Relaxed surfaces of Ca3Bi4Cr2O19 (R-3)

Miller indices refer to the conventional cell with roughly a = 5.5 Å, c = 51.7 Å. A slab's termination, or an adsorbate's site, needn't be the most stable one. Unless it was free, the lattice is the bulk crystal's, which may come from another functional.

A (01-18) slab (12 Bi, 9 Ca, 6 Cr and 57 O atoms), relaxed in r2SCAN+rVV10 with the first 32 atoms held:
84
Lattice="5.5197 0 0 0 21.3793 0 0 0 27.6509" pbc="T T F"
O 3.516 12.769 11.662
O 4.53 15.63 11.652
O 4.763 0.06 12.151
O 3.75 18.578 12.161
O 2.176 8.825 12.466
O 4.014 3.052 12.63
Bi 0 19.566 12.743
Cr 0 3.597 12.791
Ca 2.76 1.121 12.938
O 1.981 14.607 13.03
O 1 11.733 13.057
O 0.991 17.773 13.245
O 0.922 2.449 13.441
O 1.757 20.406 13.542
Bi 2.76 12.741 13.628
O 0 4.989 13.825
Ca 0 15.679 13.825
Bi 2.76 18.617 14.023
O 3.763 10.951 14.109
O 4.597 7.53 14.21
O 4.529 13.585 14.406
O 3.539 16.751 14.621
O 4.519 19.625 14.594
Ca 2.76 8.857 14.713
Cr 0 6.382 14.859
Bi 0 11.792 14.908
O 1.506 6.927 15.021
O 3.343 1.154 15.185
O 0.757 9.918 15.5
O 1.77 12.78 15.489
O 0.99 15.728 15.999
O 2.003 18.589 15.989
O 3.456 7.115 7.516
O 2.108 2.798 8.194
O 1.183 21.215 8.435
O 1.484 5.79 8.592
Cr 2.939 6.46 8.845
Bi 2.744 1.131 8.992
Ca 0.284 3.923 9.103
O 4.729 17.399 9.088
O 3.986 5.324 9.344
O 3.87 14.425 9.272
O 3.78 20.665 9.343
O 4.645 1.852 9.575
Bi 5.439 15.714 9.811
Ca 2.89 18.528 9.996
O 2.766 7.73 10.079
Bi 0.049 0.041 10.157
O 0.972 13.869 10.192
O 1.608 10.224 10.305
O 1.82 16.445 10.408
O 1.772 1.107 10.828
O 0.794 19.544 10.808
Ca 5.513 11.741 10.943
Cr 2.664 9.189 10.973
O 4.117 9.901 11.022
Bi 2.754 14.633 11.021
O 0.604 4.009 11.357
O 4.916 5.97 16.294
O 1.402 0.078 16.629
Bi 2.766 16.725 16.63
Cr 2.855 0.79 16.678
Ca 0.007 19.617 16.708
O 3.748 8.871 16.822
O 4.725 11.814 16.843
O 3.7 14.913 17.243
O 3.912 21.134 17.346
Bi 5.47 9.938 17.494
O 4.548 17.489 17.459
O 2.754 2.249 17.572
Ca 2.63 12.829 17.655
Bi 0.081 15.644 17.84
O 0.875 8.127 18.076
O 1.534 4.655 18.307
O 1.74 10.692 18.308
O 1.65 16.933 18.379
Ca 5.235 6.055 18.547
O 0.791 13.959 18.563
Bi 2.776 8.847 18.659
Cr 2.581 3.518 18.806
O 4.036 4.188 19.059
O 4.336 10.143 19.216
O 3.412 7.181 19.457
O 2.064 2.864 20.135

A (1 0 -1 10) slab (12 Bi, 9 Ca, 6 Cr and 57 O atoms), relaxed in r2SCAN+rVV10 with the first 30 atoms held:
84
Lattice="5.5197 0 0 0 23.4196 0 0 0 26.8811" pbc="T T F"
O 4.014 4.329 11.624
O 4.266 10.64 11.754
O 1.769 17.757 12.103
O 4.517 1.238 12.244
Cr 2.76 10.382 12.261
O 0.922 5.017 12.365
O 0.757 14.909 12.403
O 3.539 21.798 12.532
Bi 0 16.837 12.79
Bi 2.76 0.299 12.924
O 2.176 11.727 12.925
O 4.53 18.675 13.091
O 1.76 2.13 13.205
Ca 2.76 13.943 13.303
O 2.76 9.111 13.441
Ca 0 20.82 13.441
Ca 2.76 4.279 13.578
O 3.76 16.091 13.677
O 0.99 22.966 13.79
O 3.343 6.495 13.956
Bi 2.76 17.922 13.957
Bi 0 1.384 14.091
O 1.981 19.843 14.35
O 4.763 3.312 14.478
O 4.597 13.205 14.517
Cr 2.76 7.84 14.621
O 1.003 16.983 14.637
O 3.751 0.465 14.779
O 1.254 7.581 15.127
O 1.506 13.892 15.257
O 1.645 6.659 7.953
O 4.367 14.725 8.694
O 3.531 11.728 8.783
O 1.699 21.562 8.818
O 0.876 18.591 8.969
O 0.184 8.523 9.156
Cr 1.049 7.133 9.335
Bi 2.841 13.449 9.401
O 1.793 15.348 9.545
Bi 0.158 20.322 9.543
O 4.634 22.23 9.688
Ca 5.398 10.641 9.797
O 5.493 5.803 9.953
O 0.928 12.828 10.032
Ca 2.692 17.505 9.96
O 3.761 19.685 10.158
Ca 0.112 0.991 10.278
O 0.543 3.165 10.428
O 2.213 7.308 10.39
Bi 0 14.693 10.415
Bi 2.838 21.561 10.547
O 2.122 0.126 10.928
O 4.759 16.653 10.861
O 1.825 10.04 11.004
Cr 0.002 4.573 11.113
O 3.799 13.743 11.221
O 1.085 20.653 11.367
O 4.435 20.988 15.514
O 1.721 4.478 15.661
Cr 5.518 13.649 15.768
O 3.695 8.181 15.877
O 0.761 1.568 16.02
O 3.397 18.095 15.953
Bi 2.682 20.08 16.334
Bi 0 3.529 16.466
O 3.307 10.913 16.491
O 4.977 15.056 16.453
Ca 5.407 17.23 16.603
O 1.758 21.956 16.723
O 4.591 5.394 16.85
Ca 2.827 0.716 16.921
O 0.027 12.418 16.928
Ca 0.122 7.581 17.085
O 0.885 19.411 17.193
O 3.726 2.873 17.336
Bi 5.362 21.319 17.338
Bi 2.678 4.772 17.48
Cr 4.471 11.088 17.546
O 5.336 9.698 17.725
O 4.644 23.05 17.912
O 1.988 6.493 18.098
O 3.82 20.079 18.063
O 1.153 3.496 18.187
O 3.875 11.562 18.928

A (10-14) slab (12 Bi, 9 Ca, 6 Cr and 57 O atoms), relaxed in r2SCAN+rVV10:
84
Lattice="5.5197 0 0 0 18.3086 0 0 0 30.4229" pbc="T T F"
O 3.488 8.235 7.731
O 4.347 11.189 8.48
Bi 2.803 9.784 8.72
O 0.896 9.016 9.115
Ca 5.013 7.233 9.187
O 1.106 5.537 9.376
O 1.796 11.501 9.517
O 3.189 2.914 10.121
Bi 5.494 10.643 10.112
O 0.756 14.525 10.223
O 3.479 6.183 10.42
O 3.855 9.242 10.453
Cr 1.928 5.845 10.733
Ca 2.618 13.339 10.827
O 1.669 17.311 11.087
O 4.656 12.148 11.291
O 1.236 7.159 11.382
Bi 0.094 15.967 11.386
O 1.288 1.923 11.62
Cr 2.555 2.918 11.56
O 3.708 15.149 11.752
O 1.881 4.563 11.87
O 0.77 10.052 11.972
O 4.574 17.682 12.137
Ca 2.684 8.745 12.521
O 3.662 2.526 12.678
Bi 2.777 16.791 12.743
O 1.711 12.696 12.891
Bi 5.464 11.577 13.165
O 1.05 15.605 13.192
Ca 5.493 1.263 13.365
O 4.466 7.58 13.412
O 3.703 10.545 13.661
O 2.049 0.106 13.902
O 4.469 13.156 14.12
O 1.408 7.956 14.275
O 0.616 3.221 14.555
O 3.597 16.256 14.626
Cr 5.447 7.481 14.69
Bi 2.71 12.123 14.665
O 0.95 10.98 14.907
O 0 5.826 15.211
Ca 0 14.98 15.211
O 4.57 0.672 15.516
Cr 0.073 4.171 15.733
O 1.922 13.705 15.797
Bi 2.809 17.838 15.758
O 4.904 8.431 15.868
O 4.112 3.696 16.148
O 1.05 16.805 16.303
O 3.47 11.547 16.521
O 1.817 1.107 16.762
O 1.054 4.073 17.011
Ca 0.027 10.389 17.058
O 4.47 14.356 17.231
Bi 0.056 0.075 17.258
O 3.809 17.264 17.532
O 1.858 9.126 17.745
Bi 2.742 13.17 17.68
Ca 2.836 2.907 17.902
O 0.945 12.279 18.286
O 4.75 1.6 18.451
O 3.639 7.089 18.553
O 1.812 14.811 18.671
O 4.232 9.729 18.803
Cr 2.964 8.734 18.863
O 4.284 4.494 19.041
Bi 5.426 13.994 19.037
O 0.863 17.812 19.132
O 3.85 12.65 19.336
Ca 2.902 16.622 19.595
Cr 3.592 5.808 19.69
O 1.665 2.41 19.97
O 2.04 5.469 20.003
O 4.764 15.435 20.2
Bi 0.026 1.009 20.311
O 2.33 8.739 20.301
O 3.723 0.151 20.906
O 4.414 6.115 21.047
Ca 0.507 4.419 21.236
O 4.624 2.636 21.308
Bi 2.716 1.869 21.703
O 1.173 0.464 21.943
O 2.032 3.417 22.692

A (0001) slab (8 Bi, 6 Ca, 4 Cr and 38 O atoms), relaxed in r2SCAN+rVV10:
56
Lattice="5.5197 0 0 0 9.5604 0 0 0 32.1834" pbc="T T F"
Ca 5.45 0.008 8.047
O 3.868 2.812 8.715
O 3.855 6.735 8.722
O 1.038 1.732 8.815
O 0.702 4.784 8.804
O 1.025 7.835 8.818
O 3.387 9.558 8.772
Bi 5.505 3.214 9.934
Bi 5.497 6.348 9.936
Bi 2.774 1.62 10.003
Bi 2.766 7.94 10.003
O 1.99 0.001 11.11
O 4.569 1.694 11.113
O 1.749 3.07 11.109
O 4.679 4.777 11.101
O 1.742 6.496 11.112
O 4.557 7.864 11.116
Ca 2.74 4.783 12.456
Ca 0.012 9.558 12.482
O 3.671 0.383 13.82
O 1.253 1.418 13.827
O 3.353 2.995 13.82
O 0.894 5.147 13.822
O 4 6.192 13.826
O 0.596 7.76 13.824
Cr 2.761 1.598 14.357
Cr 5.51 6.367 14.357
O 2.76 1.593 16.092
O 0 6.374 16.092
Cr 2.758 1.589 17.826
Cr 0.01 6.381 17.826
O 2.166 0.192 18.364
O 4.267 1.769 18.357
O 1.849 2.804 18.364
O 4.924 4.988 18.36
O 1.519 6.556 18.358
O 4.626 7.6 18.362
Ca 5.508 3.189 19.702
Ca 2.78 7.965 19.728
O 3.771 0.117 21.075
O 0.951 1.492 21.071
O 3.529 3.186 21.073
O 0.963 4.883 21.067
O 3.778 6.251 21.071
O 0.841 7.971 21.082
Bi 2.745 1.567 22.18
Bi 2.753 4.807 22.18
Bi 0.023 6.399 22.248
Bi 0.014 9.533 22.249
O 4.482 1.455 23.369
O 2.133 3.189 23.411
O 4.495 4.912 23.365
O 4.818 7.963 23.38
O 1.651 0.375 23.468
O 1.665 6.012 23.462
Ca 0.07 3.179 24.137

A (0001) slab (16 Bi, 12 Ca, 8 Cr and 76 O atoms), relaxed in r2SCAN+rVV10 with the first 62 atoms held:
112
Lattice="5.5197 0 0 0 9.5604 0 0 0 49.3468" pbc="T T F"
O 4.519 1.736 16.083
O 1.757 3.046 16.083
O 4.763 4.779 16.083
O 1.76 6.516 16.083
O 4.517 7.826 16.083
O 2.003 9.559 16.083
Ca 0 0 17.404
Ca 2.76 4.78 17.404
O 3.682 0.387 18.77
O 1.254 1.398 18.77
O 3.343 2.995 18.77
O 0.922 5.167 18.77
O 4.014 6.178 18.77
O 0.584 7.775 18.77
Cr 2.76 1.593 19.305
Cr 0 6.374 19.305
O 2.76 1.593 21.039
O 0 6.374 21.039
Cr 2.76 1.593 22.773
Cr 0 6.374 22.773
O 2.176 0.192 23.307
O 4.266 1.789 23.307
O 1.838 2.8 23.307
O 4.936 4.972 23.307
O 1.506 6.569 23.307
O 4.597 7.58 23.307
Ca 0 3.187 24.673
Ca 2.76 7.967 24.673
O 3.763 0.141 25.994
O 1 1.451 25.994
O 3.516 3.188 25.994
O 1.003 4.921 25.994
O 3.76 6.231 25.994
O 0.757 7.969 25.994
Bi 0 0 27.145
Bi 2.76 1.593 27.144
Bi 2.76 4.78 27.145
Bi 0 6.374 27.144
O 1.77 0.123 28.285
O 4.529 1.472 28.285
O 1.981 3.186 28.285
O 4.53 4.903 28.285
O 1.769 6.252 28.285
O 4.741 7.966 28.285
Ca 0 3.187 29.62
Ca 2.76 7.967 29.62
O 3.751 0.122 30.956
O 0.99 1.471 30.956
O 3.539 3.188 30.956
O 0.991 4.902 30.956
O 3.75 6.251 30.956
O 0.779 7.968 30.956
Bi 0 0 32.097
Bi 2.76 1.593 32.096
Bi 2.76 4.78 32.097
Bi 0 6.374 32.096
O 1.76 0.142 33.247
O 4.517 1.453 33.247
O 2.003 3.185 33.247
O 4.519 4.922 33.247
O 1.757 6.233 33.247
O 4.763 7.965 33.247
Ca 5.455 9.557 8.06
O 3.865 2.82 8.716
O 3.871 6.746 8.714
O 3.384 0.001 8.766
O 1.039 1.736 8.807
O 0.702 4.779 8.796
O 1.043 7.821 8.806
Bi 5.506 3.214 9.929
Bi 5.508 6.346 9.929
Bi 2.773 1.621 9.998
Bi 2.776 7.94 9.998
O 1.976 -0.001 11.095
O 4.576 1.679 11.098
O 1.756 3.08 11.099
O 4.673 4.781 11.09
O 1.759 6.48 11.098
O 4.579 7.882 11.097
Ca 2.749 4.78 12.448
Ca 0.011 0 12.475
O 3.534 0.001 13.79
O 0.996 1.72 13.792
O 3.75 3.06 13.788
O 0.772 4.781 13.788
O 3.751 6.499 13.788
O 0.994 7.84 13.791
Bi 2.761 1.594 14.934
Bi 5.519 3.187 14.931
Bi 5.519 6.373 14.931
Bi 2.761 7.966 14.934
Ca 5.518 3.216 34.586
Ca 2.761 7.943 34.555
O 0.623 1.379 35.882
O 1.311 4.54 35.942
O 3.362 6.196 35.932
O 0.898 8.325 35.928
O 4.003 9.409 35.88
O 3.763 3.584 36.056
Cr 5.514 -0.001 36.409
Cr 2.797 4.8 36.511
O 5.448 0.06 38.17
O 2.743 4.905 38.232
O 1.977 2.353 39.155
O 0.532 7.153 39.274
Cr 0.809 8.684 39.444
O 2.406 8.986 39.436
Cr 2.659 3.77 39.592
Ca 3.928 1.081 39.686
O 4.154 3.317 40.06
O 0.041 9.301 40.729
O 1.877 4.434 40.775
